Relaxed structures from a DFT study of atomic Si adsorbed on W(110)

They can include metastable forms and reference structures, such as a clean host or a free molecule. Learned potentials proposed many of the starting structures, and made any amorphous part.

A slab (SiW64), relaxed in rev-vdW-DF2 with the first 32 atoms held:
65
Lattice="10.9878 0 0 -3.6626 10.3594 0 0 0 22.5" pbc="T T F"
W 0 0 6
W 2.747 0 6
W 5.494 0 6
W 8.241 0 6
W -0.916 2.59 6
W 1.831 2.59 6
W 4.578 2.59 6
W 7.325 2.59 6
W -1.831 5.18 6
W 0.916 5.18 6
W 3.663 5.18 6
W 6.41 5.18 6
W -2.747 7.769 6
W 0 7.769 6
W 2.747 7.769 6
W 5.494 7.769 6
W 0.916 1.295 8.243
W 3.663 1.295 8.243
W 6.41 1.295 8.243
W 9.156 1.295 8.243
W 0 3.885 8.243
W 2.747 3.885 8.243
W 5.494 3.885 8.243
W 8.241 3.885 8.243
W -0.916 6.475 8.243
W 1.831 6.475 8.243
W 4.578 6.475 8.243
W 7.325 6.475 8.243
W -1.831 9.064 8.243
W 0.916 9.064 8.243
W 3.663 9.064 8.243
W 6.41 9.064 8.243
W 0 0 10.487
W 2.743 0.008 10.491
W 5.494 0 10.493
W 1.818 2.6 10.495
W 4.569 2.591 10.491
W 7.314 2.574 10.464
W 10.067 2.589 10.494
W -1.831 5.18 10.488
W 0.915 5.185 10.494
W 3.663 5.18 10.487
W 6.411 5.175 10.494
W -2.742 7.77 10.494
W 0.011 7.785 10.464
W 2.756 7.768 10.491
W 5.508 7.76 10.495
W 4.583 10.351 10.491
W 6.403 1.286 12.644
W 0.922 9.073 12.644
W 0.904 1.313 12.657
W 3.657 1.299 12.659
W 9.163 1.267 12.651
W 8.191 3.814 12.662
W -0.028 3.905 12.72
W 2.726 3.89 12.657
W 5.466 3.881 12.651
W -0.865 6.545 12.662
W 1.86 6.478 12.651
W 4.599 6.469 12.657
W 7.353 6.455 12.72
W 6.422 9.047 12.657
W -1.837 9.092 12.651
W 3.669 9.06 12.659
Si -1.833 5.181 14.458
